Relaxed structures from a DFT study of these cases:
- tricarbonyl(2,3-dimethylbutadiene)ruthenium adsorbed on a full inhibitor layer of acetic acid (bound by AcOH + NH2* → C2H3O2* + NH3; 4.3 per nm²) on amorphous Si3N4 with 4.3 NH2 and 4.3 NH per nm²
- the reaction Ru(dmbd)(CO)3 → RuC9H10O3(NH2)* (in which the surface's Si-N bond parts, with what it took from the surface in brackets; Ru(dmbd)(CO)3 = tricarbonyl(2,3-dimethylbutadiene)ruthenium) at a full inhibitor layer of acetic acid (bound by AcOH + NH2* → C2H3O2* + NH3; 4.3 per nm²) on amorphous Si3N4 with 4.3 NH2 and 4.3 NH per nm²
- the reaction [C2H3O2]* + Ru(dmbd)(CO)3 → [C2H3O2]Ru(dmbd)(CO)2* + CO (Ru(dmbd)(CO)3 = tricarbonyl(2,3-dimethylbutadiene)ruthenium) at a full inhibitor layer of acetic acid (bound by AcOH + NH2* → C2H3O2* + NH3; 4.3 per nm²) on amorphous Si3N4 with 4.3 NH2 and 4.3 NH per nm²
- the reaction Ru(dmbd)(CO)3 → Ru(dmbd)(CO)2* + CO (Ru(dmbd)(CO)3 = tricarbonyl(2,3-dimethylbutadiene)ruthenium) at a full inhibitor layer of acetic acid (bound by AcOH + NH2* → C2H3O2* + NH3; 4.3 per nm²) on amorphous Si3N4 with 4.3 NH2 and 4.3 NH per nm²
- tricarbonyl(2,3-dimethylbutadiene)ruthenium adsorbed on a full inhibitor layer of acetic acid (bound by AcOH + NH2* → C2H3O2* + NH3; 4.3 per nm²), less one molecule per cell, on amorphous Si3N4 with 4.3 NH2 and 4.3 NH per nm²
- the reaction Ru(dmbd)(CO)3 → RuC9H10O3(NH2)* (in which the surface's Si-N bond parts, with what it took from the surface in brackets; Ru(dmbd)(CO)3 = tricarbonyl(2,3-dimethylbutadiene)ruthenium) at a full inhibitor layer of acetic acid (bound by AcOH + NH2* → C2H3O2* + NH3; 4.3 per nm²), less one molecule per cell, on amorphous Si3N4 with 4.3 NH2 and 4.3 NH per nm²
- the reaction [C2H3O2]* + Ru(dmbd)(CO)3 → [C2H3O2]Ru(dmbd)(CO)2* + CO (Ru(dmbd)(CO)3 = tricarbonyl(2,3-dimethylbutadiene)ruthenium) at a full inhibitor layer of acetic acid (bound by AcOH + NH2* → C2H3O2* + NH3; 4.3 per nm²), less one molecule per cell, on amorphous Si3N4 with 4.3 NH2 and 4.3 NH per nm²
- the reaction Ru(dmbd)(CO)3 → Ru(dmbd)(CO)2* + CO (Ru(dmbd)(CO)3 = tricarbonyl(2,3-dimethylbutadiene)ruthenium) at a full inhibitor layer of acetic acid (bound by AcOH + NH2* → C2H3O2* + NH3; 4.3 per nm²), less one molecule per cell, on amorphous Si3N4 with 4.3 NH2 and 4.3 NH per nm²

They can include metastable forms and reference structures, such as a clean host or a free molecule. Learned potentials proposed many of the starting structures, and made any amorphous part.

A slab (C17H42N42O11RuSi31), relaxed in r2SCAN+rVV10 with the first 39 atoms held:
144
Lattice="10.7284 0 0 0.5929 10.8538 0 0 0 27.5" pbc="T T F"
H 2.188 4.547 6
H 5.754 2.33 6.18
H 10.494 4.261 6.169
H 3.997 7.335 6.398
H 6.981 8.052 6.417
H 3.483 2.948 6.589
H 6.258 10.457 6.727
H 5.228 4.859 6.786
Si 1.007 4.577 6.898
H 1.956 8.568 7.009
H 10.335 1.802 7.178
N 3.734 6.919 7.282
Si 5.192 1.868 7.478
N 3.711 2.662 7.536
N 8.811 6.255 7.483
H 2.967 10.382 7.474
N 5.474 0.144 7.553
H 8.732 0.884 7.605
H 11.187 8.916 7.608
N 0.959 6.191 7.706
Si 7.428 7.49 7.714
N 8.138 0.096 7.828
Si 4.791 5.75 7.882
Si 2.231 7.385 7.867
N 10.335 8.554 8.019
N 1.193 3.546 8.275
Si 10.277 6.88 8.401
N 3.258 10.443 8.433
Si 10.619 2.415 8.501
N 6.178 6.616 8.522
Si 6.697 0.455 8.707
N 6.376 2.136 8.839
Si 2.889 3.427 8.774
Si 9.291 9.658 8.783
Si 8.696 4.95 8.914
N 7.897 8.588 8.904
N 9.094 3.269 8.985
N 3.942 4.813 9.137
N 2.371 7.853 9.543
Si 2.26 0.797 9.616
N 0.54 1.145 9.573
Si 3.476 9.263 9.641
Si 7.493 3.033 9.832
N 9.803 5.958 9.778
N 7.27 4.74 9.883
N 3.087 2.264 9.993
N 4.976 8.65 10.035
Si 6.635 8.919 10.034
Si 6.421 6.2 10.215
N 7.107 10.531 10.341
N 9.65 10.52 10.312
Si 3.933 5.087 10.83
N 3.406 10.565 10.815
Si 10.524 0.267 10.911
Si 1.964 7.07 11.107
N 7.031 7.594 11.088
N 5.007 6.289 11.234
N 2.307 5.34 11.285
Si 10.033 5.75 11.439
N 7.762 2.46 11.457
Si 8.433 10.319 11.504
Si 3.659 2.449 11.614
N 4.655 3.792 11.646
Si 4.7 7.941 11.641
N 0.951 9.69 11.648
N 11.104 7.056 11.735
N 10.527 4.109 11.789
N 3.031 7.995 12.141
N 4.736 1.253 12.193
N 10.465 1.369 12.282
Si 9.415 2.795 12.292
Si 1.441 4.229 12.317
Si 4.358 10.7 12.27
Si 10.633 8.557 12.444
N 8.953 8.85 12.361
Si 6.44 1.716 12.474
N 8.701 5.998 12.469
Si 7.934 7.49 12.504
N 2.213 2.692 12.555
H 4.883 4.106 12.587
N 5.266 9.276 12.629
N 7.394 0.376 12.887
Si 2.132 9.344 12.871
Si 1.267 1.396 13.212
H 8.583 5.299 13.2
N 2.917 10.836 13.329
H 5.425 9.11 13.616
H 7.758 10.658 13.69
O 6.268 2.743 13.812
N 9.018 3.354 13.863
O 1.281 4.889 13.871
O 6.992 7.498 13.904
N 0.864 8.748 13.885
O 3.473 5 14.342
H 9.783 3.736 14.404
H 9.3 0.547 14.545
H 8.343 2.899 14.453
H 0.957 8.021 14.58
O 0.889 1.895 14.747
C 2.317 5.085 14.702
C 5.889 2.234 15.002
C 7.591 7.33 15.109
O 5.707 1.046 15.17
O 8.792 7.3 15.233
O 3.577 8.426 15.357
C 9.797 0.495 15.516
H 10.99 10.435 15.484
C 10.679 1.678 15.701
H 4.974 3.99 15.739
H 5.752 6.601 15.921
C 5.755 3.289 16.049
H 6.686 3.856 16.117
C 1.87 5.376 16.098
H 1.075 6.124 16.101
C 6.601 7.215 16.223
H 9.071 0.443 16.323
C 3.488 8.973 16.366
H 1.431 4.459 16.507
H 6.212 8.211 16.451
H 3.899 1.001 16.562
O 10.631 2.436 16.64
H 2.708 5.699 16.709
H 2.198 1.587 16.855
H 5.512 2.84 17.008
H 7.087 6.818 17.11
C 3.056 1.052 17.237
H 5.919 10.753 17.309
Ru 3.422 9.85 18.053
C 5.576 10.306 18.235
C 1.527 9.974 18.309
O 11.125 10.054 18.482
C 3.248 1.1 18.655
H 6.248 9.562 18.651
H 1.432 2.178 18.987
C 4.258 0.248 19.191
C 3.555 8.314 19.17
C 2.365 1.962 19.508
H 2.865 2.918 19.694
O 3.679 7.383 19.831
H 2.135 1.515 20.474
C 4.55 0.155 20.659
H 5.259 0.941 20.94
H 5.607 10.053 20.897
H 3.662 0.272 21.277

A slab (C17H42N42O11RuSi31), relaxed in r2SCAN+rVV10 with the first 39 atoms held:
144
Lattice="10.7284 0 0 0.5929 10.8538 0 0 0 27.5" pbc="T T F"
H 2.188 4.547 6
H 5.754 2.33 6.18
H 10.494 4.261 6.169
H 3.997 7.335 6.398
H 6.981 8.052 6.417
H 3.483 2.948 6.589
H 6.258 10.457 6.727
H 5.228 4.859 6.786
Si 1.007 4.577 6.898
H 1.956 8.568 7.009
H 10.335 1.802 7.178
N 3.734 6.919 7.282
Si 5.192 1.868 7.478
N 3.711 2.662 7.536
N 8.811 6.255 7.483
H 2.967 10.382 7.474
N 5.474 0.144 7.553
H 8.732 0.884 7.605
H 11.187 8.916 7.608
N 0.959 6.191 7.706
Si 7.428 7.49 7.714
N 8.138 0.096 7.828
Si 4.791 5.75 7.882
Si 2.231 7.385 7.867
N 10.335 8.554 8.019
N 1.193 3.546 8.275
Si 10.277 6.88 8.401
N 3.258 10.443 8.433
Si 10.619 2.415 8.501
N 6.178 6.616 8.522
Si 6.697 0.455 8.707
N 6.376 2.136 8.839
Si 2.889 3.427 8.774
Si 9.291 9.658 8.783
Si 8.696 4.95 8.914
N 7.897 8.588 8.904
N 9.094 3.269 8.985
N 3.942 4.813 9.137
N 2.371 7.853 9.543
Si 2.259 0.796 9.618
N 0.538 1.144 9.57
Si 3.478 9.263 9.64
Si 7.492 3.033 9.835
N 9.801 5.957 9.777
N 7.27 4.741 9.884
N 3.086 2.263 9.992
N 4.977 8.645 10.037
Si 6.636 8.917 10.035
Si 6.421 6.199 10.214
N 7.105 10.529 10.341
N 9.647 10.517 10.316
Si 3.937 5.087 10.83
N 3.407 10.562 10.815
Si 10.519 0.275 10.911
Si 1.968 7.069 11.104
N 7.043 7.587 11.082
N 5.011 6.29 11.24
N 2.312 5.342 11.285
Si 10.043 5.743 11.433
N 7.756 2.463 11.462
Si 8.428 10.319 11.507
Si 3.66 2.449 11.613
N 4.659 3.79 11.642
Si 4.694 7.942 11.644
N 0.948 9.695 11.642
N 11.107 7.056 11.722
N 10.538 4.106 11.786
N 3.027 7.996 12.147
N 4.733 1.252 12.195
N 10.468 1.375 12.28
Si 9.411 2.797 12.305
Si 1.447 4.229 12.317
Si 4.353 10.702 12.275
Si 10.63 8.557 12.423
N 8.948 8.847 12.372
Si 6.437 1.713 12.48
N 8.719 6.001 12.475
Si 7.934 7.481 12.502
N 2.219 2.695 12.556
H 4.884 4.1 12.585
N 5.263 9.277 12.628
N 7.384 0.369 12.886
Si 2.123 9.35 12.87
Si 1.263 1.405 13.217
H 8.675 5.411 13.3
N 2.909 10.839 13.329
H 5.491 9.13 13.603
H 7.783 10.669 13.707
O 6.257 2.745 13.818
N 9.016 3.244 13.895
O 1.297 4.897 13.87
O 7.006 7.518 13.908
N 0.849 8.739 13.875
H 8.073 3.339 14.226
O 3.491 5.021 14.333
H 9.669 3.793 14.435
H 0.984 7.995 14.544
H 9.329 0.555 14.577
O 0.89 1.92 14.742
C 2.334 5.084 14.699
C 5.905 2.216 15.014
C 7.086 6.747 15.02
O 5.713 1.028 15.157
O 7.945 5.917 15.199
H 5.038 6.708 15.525
C 9.815 0.523 15.553
O 3.253 8.58 15.553
H 11.015 10.469 15.566
C 10.692 1.714 15.714
H 5.001 3.946 15.811
C 5.978 7.039 15.975
C 5.803 3.253 16.08
H 6.727 3.836 16.122
C 1.892 5.342 16.104
H 1.121 6.113 16.128
H 5.896 8.112 16.152
H 9.078 0.5 16.352
H 3.868 1.078 16.518
H 1.425 4.427 16.484
C 3.239 9.162 16.545
O 10.669 2.474 16.652
H 2.737 5.626 16.726
H 2.237 1.816 16.869
H 6.145 6.513 16.912
H 5.599 2.785 17.039
C 3.075 1.236 17.234
H 5.836 10.747 17.254
Ru 3.318 10.117 18.186
C 5.509 10.385 18.222
C 1.453 10.405 18.529
C 3.357 1.349 18.633
H 6.132 9.604 18.646
O 11.068 10.572 18.745
H 1.658 2.591 18.999
C 4.323 0.444 19.165
C 3.385 8.644 19.396
C 2.605 2.337 19.475
H 3.189 3.259 19.562
O 3.474 7.75 20.11
H 2.405 1.976 20.483
C 4.694 0.407 20.617
H 5.504 1.119 20.807
H 5.654 10.273 20.892
H 3.864 0.663 21.273

A slab (C17H42N42O11RuSi31), relaxed in r2SCAN+rVV10 with the first 39 atoms held:
144
Lattice="10.7284 0 0 0.5929 10.8538 0 0 0 27.5" pbc="T T F"
H 2.188 4.547 6
H 5.754 2.33 6.18
H 10.494 4.261 6.169
H 3.997 7.335 6.398
H 6.981 8.052 6.417
H 3.483 2.948 6.589
H 6.258 10.457 6.727
H 5.228 4.859 6.786
Si 1.007 4.577 6.898
H 1.956 8.568 7.009
H 10.335 1.802 7.178
N 3.734 6.919 7.282
Si 5.192 1.868 7.478
N 3.711 2.662 7.536
N 8.811 6.255 7.483
H 2.967 10.382 7.474
N 5.474 0.144 7.553
H 8.732 0.884 7.605
H 11.187 8.916 7.608
N 0.959 6.191 7.706
Si 7.428 7.49 7.714
N 8.138 0.096 7.828
Si 4.791 5.75 7.882
Si 2.231 7.385 7.867
N 10.335 8.554 8.019
N 1.193 3.546 8.275
Si 10.277 6.88 8.401
N 3.258 10.443 8.433
Si 10.619 2.415 8.501
N 6.178 6.616 8.522
Si 6.697 0.455 8.707
N 6.376 2.136 8.839
Si 2.889 3.427 8.774
Si 9.291 9.658 8.783
Si 8.696 4.95 8.914
N 7.897 8.588 8.904
N 9.094 3.269 8.985
N 3.942 4.813 9.137
N 2.371 7.853 9.543
Si 2.26 0.797 9.616
N 0.54 1.145 9.573
Si 3.476 9.263 9.641
Si 7.493 3.033 9.832
N 9.803 5.958 9.778
N 7.27 4.74 9.883
N 3.087 2.264 9.993
N 4.976 8.65 10.035
Si 6.635 8.919 10.034
Si 6.421 6.2 10.215
N 7.107 10.53 10.341
N 9.65 10.52 10.313
Si 3.933 5.087 10.83
N 3.406 10.565 10.815
Si 10.524 0.267 10.91
Si 1.964 7.07 11.107
N 7.031 7.593 11.088
N 5.007 6.289 11.234
N 2.307 5.34 11.285
Si 10.032 5.75 11.439
N 7.762 2.46 11.457
Si 8.433 10.319 11.504
Si 3.659 2.449 11.614
N 4.655 3.792 11.646
Si 4.699 7.94 11.641
N 0.951 9.69 11.648
N 11.104 7.056 11.735
N 10.527 4.109 11.789
N 3.03 7.994 12.142
N 4.736 1.252 12.194
N 10.465 1.369 12.282
Si 9.415 2.794 12.292
Si 1.44 4.229 12.317
Si 4.357 10.7 12.27
Si 10.632 8.557 12.444
N 8.953 8.849 12.361
Si 6.44 1.715 12.474
N 8.701 5.998 12.47
Si 7.934 7.489 12.503
N 2.213 2.692 12.555
H 4.883 4.106 12.587
N 5.266 9.276 12.629
N 7.394 0.376 12.887
Si 2.132 9.344 12.871
Si 1.267 1.395 13.212
H 8.582 5.299 13.201
N 2.917 10.836 13.329
H 5.428 9.111 13.616
H 7.761 10.66 13.691
O 6.268 2.742 13.813
N 9.019 3.353 13.863
O 1.281 4.889 13.87
O 6.988 7.497 13.902
N 0.862 8.748 13.885
O 3.474 5.012 14.337
H 9.785 3.738 14.402
H 9.306 0.553 14.535
H 8.35 2.894 14.456
H 0.956 8.022 14.58
O 0.892 1.893 14.748
C 2.318 5.09 14.699
C 5.893 2.232 15.003
C 7.578 7.323 15.109
O 5.719 1.044 15.175
O 8.779 7.288 15.242
O 3.554 8.419 15.367
C 9.791 0.501 15.512
H 10.976 10.436 15.491
C 10.683 1.676 15.703
H 4.962 3.98 15.74
H 5.734 6.592 15.907
C 5.752 3.289 16.048
H 6.677 3.868 16.109
C 1.871 5.377 16.097
H 1.068 6.115 16.102
C 6.58 7.208 16.215
H 9.057 0.459 16.312
H 6.186 8.203 16.439
C 3.456 8.965 16.375
H 1.445 4.455 16.508
H 3.913 0.972 16.561
O 10.645 2.427 16.649
H 2.708 5.71 16.705
H 2.222 1.592 16.843
H 5.52 2.84 17.01
H 7.059 6.812 17.107
C 3.069 1.044 17.232
H 5.908 10.701 17.319
Ru 3.392 9.851 18.058
C 5.554 10.266 18.247
C 1.499 10.019 18.311
O 11.102 10.131 18.494
C 3.255 1.095 18.65
H 6.209 9.511 18.668
H 1.46 2.211 18.967
C 4.247 0.226 19.195
C 3.493 8.322 19.19
C 2.384 1.976 19.496
H 2.902 2.921 19.688
O 3.597 7.402 19.869
H 2.135 1.533 20.46
C 4.527 0.132 20.665
H 5.254 0.901 20.947
H 5.558 10.018 20.91
H 3.638 0.275 21.277

A slab (C8H32N42O8Si31), relaxed in r2SCAN+rVV10 with the first 39 atoms held:
121
Lattice="10.7284 0 0 0.5929 10.8538 0 0 0 25" pbc="T T F"
H 2.188 4.547 6
H 5.754 2.33 6.18
H 10.494 4.261 6.169
H 3.997 7.335 6.398
H 6.981 8.052 6.418
H 3.483 2.948 6.589
H 6.258 10.457 6.727
H 5.228 4.859 6.786
Si 1.007 4.577 6.898
H 1.956 8.568 7.009
H 10.335 1.802 7.179
N 3.734 6.919 7.282
Si 5.192 1.868 7.478
N 3.711 2.662 7.536
N 8.811 6.255 7.483
H 2.967 10.382 7.474
N 5.474 0.144 7.553
H 8.732 0.884 7.606
H 11.187 8.916 7.608
N 0.959 6.191 7.706
Si 7.428 7.49 7.714
N 8.138 0.096 7.828
Si 4.791 5.75 7.882
Si 2.231 7.385 7.867
N 10.335 8.554 8.019
N 1.193 3.546 8.275
Si 10.277 6.88 8.401
N 3.258 10.443 8.433
Si 10.619 2.415 8.501
N 6.178 6.616 8.522
Si 6.697 0.455 8.707
N 6.376 2.136 8.839
Si 2.889 3.427 8.774
Si 9.291 9.658 8.783
Si 8.696 4.95 8.914
N 7.897 8.588 8.904
N 9.094 3.269 8.985
N 3.942 4.813 9.137
N 2.371 7.853 9.543
Si 2.258 0.797 9.616
N 0.538 1.146 9.575
Si 3.476 9.263 9.641
Si 7.492 3.032 9.836
N 9.801 5.959 9.78
N 7.271 4.74 9.885
N 3.087 2.262 9.989
N 4.976 8.648 10.031
Si 6.635 8.92 10.033
Si 6.42 6.199 10.214
N 7.107 10.531 10.341
N 9.649 10.52 10.315
Si 3.935 5.087 10.83
N 3.401 10.563 10.816
Si 10.521 0.272 10.914
Si 1.967 7.068 11.107
N 7.031 7.593 11.085
N 5.008 6.289 11.233
N 2.308 5.339 11.281
Si 10.034 5.748 11.44
N 7.758 2.461 11.464
Si 8.432 10.317 11.506
Si 3.665 2.449 11.608
N 4.659 3.793 11.644
Si 4.707 7.941 11.639
N 0.949 9.689 11.641
N 11.107 7.055 11.734
N 10.527 4.106 11.787
N 3.035 7.995 12.144
N 4.739 1.252 12.182
N 10.468 1.369 12.291
Si 9.414 2.794 12.3
Si 1.442 4.225 12.311
Si 4.359 10.704 12.269
Si 10.636 8.555 12.441
N 8.955 8.845 12.368
Si 6.44 1.711 12.486
N 2.22 2.692 12.548
N 8.71 6.001 12.481
Si 7.933 7.486 12.502
H 4.88 4.104 12.588
N 5.265 9.282 12.619
N 7.395 0.37 12.89
Si 2.131 9.351 12.858
Si 1.275 1.402 13.219
H 8.589 5.298 13.208
N 2.919 10.834 13.329
H 5.509 9.141 13.591
H 7.777 10.658 13.701
O 6.252 2.704 13.845
N 9.004 3.352 13.863
O 1.281 4.89 13.861
O 6.945 7.498 13.866
N 0.871 8.749 13.882
O 3.471 5.065 14.318
H 8.278 2.942 14.424
H 9.751 3.728 14.433
H 9.392 0.479 14.64
H 0.962 8.022 14.576
O 0.921 1.922 14.747
C 2.314 5.119 14.684
C 5.792 2.16 15.002
O 5.581 0.976 15.124
C 7.435 7.296 15.114
O 8.616 7.206 15.341
C 9.885 0.516 15.615
C 10.711 1.753 15.712
H 4.925 3.956 15.715
H 11.116 10.486 15.656
H 5.559 6.533 15.778
C 5.617 3.189 16.07
C 1.866 5.406 16.079
H 1.034 6.112 16.082
C 6.334 7.219 16.125
H 5.871 8.206 16.218
H 6.576 3.678 16.261
H 9.152 0.496 16.416
H 1.472 4.476 16.501
O 10.607 2.589 16.573
H 2.694 5.773 16.68
H 5.248 2.723 16.978
H 6.728 6.914 17.09

A slab (C8H32N42O8Si31), relaxed in r2SCAN+rVV10 with the first 39 atoms held:
121
Lattice="10.7284 0 0 0.5929 10.8538 0 0 0 25" pbc="T T F"
H 2.188 4.547 6
H 5.754 2.33 6.18
H 10.494 4.261 6.169
H 3.997 7.335 6.398
H 6.981 8.052 6.418
H 3.483 2.948 6.589
H 6.258 10.457 6.727
H 5.228 4.859 6.786
Si 1.007 4.577 6.898
H 1.956 8.568 7.009
H 10.335 1.802 7.179
N 3.734 6.919 7.282
Si 5.192 1.868 7.478
N 3.711 2.662 7.536
N 8.811 6.255 7.483
H 2.967 10.382 7.474
N 5.474 0.144 7.553
H 8.732 0.884 7.606
H 11.187 8.916 7.608
N 0.959 6.191 7.706
Si 7.428 7.49 7.714
N 8.138 0.096 7.828
Si 4.791 5.75 7.882
Si 2.231 7.385 7.867
N 10.335 8.554 8.019
N 1.193 3.546 8.275
Si 10.277 6.88 8.401
N 3.258 10.443 8.433
Si 10.619 2.415 8.501
N 6.178 6.616 8.522
Si 6.697 0.455 8.707
N 6.376 2.136 8.839
Si 2.889 3.427 8.774
Si 9.291 9.658 8.783
Si 8.696 4.95 8.914
N 7.897 8.588 8.904
N 9.094 3.269 8.985
N 3.942 4.813 9.137
N 2.371 7.853 9.543
Si 2.26 0.797 9.614
N 0.538 1.14 9.565
Si 3.479 9.263 9.638
Si 7.493 3.033 9.833
N 9.803 5.958 9.784
N 7.271 4.741 9.884
N 3.086 2.263 9.991
N 4.977 8.646 10.031
Si 6.637 8.918 10.036
Si 6.42 6.199 10.213
N 7.107 10.53 10.344
N 9.646 10.513 10.317
Si 3.931 5.092 10.828
N 3.406 10.563 10.812
Si 10.523 0.264 10.903
Si 1.959 7.075 11.107
N 7.042 7.588 11.08
N 5.007 6.292 11.234
N 2.3 5.344 11.275
Si 10.028 5.751 11.449
N 7.765 2.459 11.455
Si 8.429 10.321 11.513
Si 3.666 2.452 11.61
N 4.656 3.796 11.635
Si 4.697 7.941 11.64
N 0.951 9.682 11.631
N 11.102 7.057 11.748
N 10.521 4.111 11.812
N 3.028 7.997 12.149
N 4.741 1.255 12.186
N 10.48 1.365 12.27
Si 9.415 2.776 12.297
Si 1.442 4.229 12.306
Si 4.365 10.706 12.262
Si 10.629 8.565 12.446
N 8.947 8.846 12.379
Si 6.443 1.723 12.485
N 2.214 2.698 12.544
N 8.707 6.001 12.496
Si 7.927 7.484 12.506
H 4.903 4.104 12.573
N 5.266 9.282 12.612
N 7.397 0.382 12.89
Si 2.128 9.359 12.858
Si 1.28 1.392 13.193
H 8.592 5.314 13.239
N 2.928 10.836 13.321
H 5.538 9.148 13.576
H 7.838 10.701 13.733
O 6.246 2.76 13.8
N 9.008 3.3 13.882
O 1.327 4.895 13.873
O 6.926 7.507 13.858
N 0.856 8.79 13.888
O 3.526 5.264 14.166
H 9.815 3.616 14.404
H 8.447 2.697 14.465
C 2.387 5.302 14.581
H 0.932 8.107 14.626
O 0.737 1.751 14.736
C 5.86 2.266 15.003
C 7.251 7.091 15.105
O 5.736 1.081 15.209
O 8.37 6.778 15.424
H 5.26 6.485 15.537
O 2.663 2.45 15.679
H 4.866 4.009 15.651
C 1.496 2.159 15.772
C 5.665 3.355 16.004
C 2.023 5.795 15.95
H 0.957 5.997 16.045
C 6.049 7.086 15.997
H 6.577 3.954 16.067
H 5.668 8.106 16.093
H 2.609 6.684 16.185
H 2.305 5.017 16.664
H 10.608 2.945 16.915
C 0.693 2.226 17.037
H 5.406 2.932 16.97
H 6.311 6.7 16.978
H 0.231 1.257 17.229
H 1.326 2.517 17.87

A slab (C8H32N42O8Si31), relaxed in r2SCAN+rVV10 with the first 39 atoms held:
121
Lattice="10.7284 0 0 0.5929 10.8538 0 0 0 25" pbc="T T F"
H 2.188 4.547 6
H 5.754 2.33 6.18
H 10.494 4.261 6.169
H 3.997 7.335 6.398
H 6.981 8.052 6.418
H 3.483 2.948 6.589
H 6.258 10.457 6.727
H 5.228 4.859 6.786
Si 1.007 4.577 6.898
H 1.956 8.568 7.009
H 10.335 1.802 7.179
N 3.734 6.919 7.282
Si 5.192 1.868 7.478
N 3.711 2.662 7.536
N 8.811 6.255 7.483
H 2.967 10.382 7.474
N 5.474 0.144 7.553
H 8.732 0.884 7.606
H 11.187 8.916 7.608
N 0.959 6.191 7.706
Si 7.428 7.49 7.714
N 8.138 0.096 7.828
Si 4.791 5.75 7.882
Si 2.231 7.385 7.867
N 10.335 8.554 8.019
N 1.193 3.546 8.275
Si 10.277 6.88 8.401
N 3.258 10.443 8.433
Si 10.619 2.415 8.501
N 6.178 6.616 8.522
Si 6.697 0.455 8.707
N 6.376 2.136 8.839
Si 2.889 3.427 8.774
Si 9.291 9.658 8.783
Si 8.696 4.95 8.914
N 7.897 8.588 8.904
N 9.094 3.269 8.985
N 3.942 4.813 9.137
N 2.371 7.853 9.543
Si 2.26 0.797 9.614
N 0.538 1.14 9.564
Si 3.479 9.263 9.638
Si 7.493 3.033 9.833
N 9.802 5.959 9.784
N 7.271 4.74 9.884
N 3.085 2.263 9.992
N 4.977 8.646 10.031
Si 6.637 8.918 10.036
Si 6.42 6.199 10.213
N 7.107 10.53 10.344
N 9.646 10.513 10.316
Si 3.931 5.092 10.828
N 3.406 10.563 10.812
Si 10.523 0.264 10.902
Si 1.959 7.075 11.107
N 7.042 7.587 11.08
N 5.007 6.292 11.234
N 2.3 5.344 11.276
Si 10.028 5.75 11.449
N 7.765 2.459 11.455
Si 8.429 10.321 11.513
Si 3.666 2.452 11.611
N 4.656 3.797 11.635
Si 4.697 7.941 11.64
N 0.951 9.682 11.63
N 11.102 7.057 11.748
N 10.521 4.111 11.81
N 3.028 7.997 12.149
N 4.741 1.256 12.187
N 10.48 1.365 12.269
Si 9.415 2.776 12.296
Si 1.442 4.229 12.306
Si 4.365 10.706 12.262
Si 10.629 8.565 12.445
N 8.947 8.846 12.378
Si 6.443 1.722 12.486
N 2.214 2.698 12.546
N 8.706 6 12.496
Si 7.928 7.483 12.505
H 4.907 4.104 12.572
N 5.266 9.282 12.612
N 7.397 0.381 12.89
Si 2.128 9.36 12.858
Si 1.279 1.392 13.192
H 8.596 5.315 13.242
N 2.927 10.837 13.321
H 5.54 9.149 13.576
H 7.839 10.7 13.733
O 6.247 2.761 13.799
N 9.008 3.301 13.881
O 1.324 4.893 13.874
O 6.928 7.508 13.859
N 0.856 8.79 13.887
O 3.52 5.273 14.17
H 9.818 3.603 14.406
H 8.437 2.705 14.46
C 2.381 5.302 14.585
H 0.933 8.107 14.625
O 0.732 1.75 14.734
C 5.854 2.267 15
C 7.258 7.098 15.106
O 5.728 1.082 15.205
O 8.377 6.782 15.422
H 5.252 6.538 15.538
H 4.872 4.024 15.636
O 2.652 2.442 15.691
C 1.484 2.153 15.776
C 5.654 3.355 16.001
C 2.011 5.78 15.958
H 0.951 6.014 16.039
C 6.06 7.106 16.004
H 6.573 3.94 16.085
H 5.711 8.136 16.122
H 2.623 6.642 16.223
H 2.252 4.976 16.659
H 10.599 2.958 16.908
C 0.669 2.224 17.033
H 5.369 2.932 16.959
H 6.317 6.695 16.976
H 0.189 1.262 17.214
H 1.298 2.5 17.875
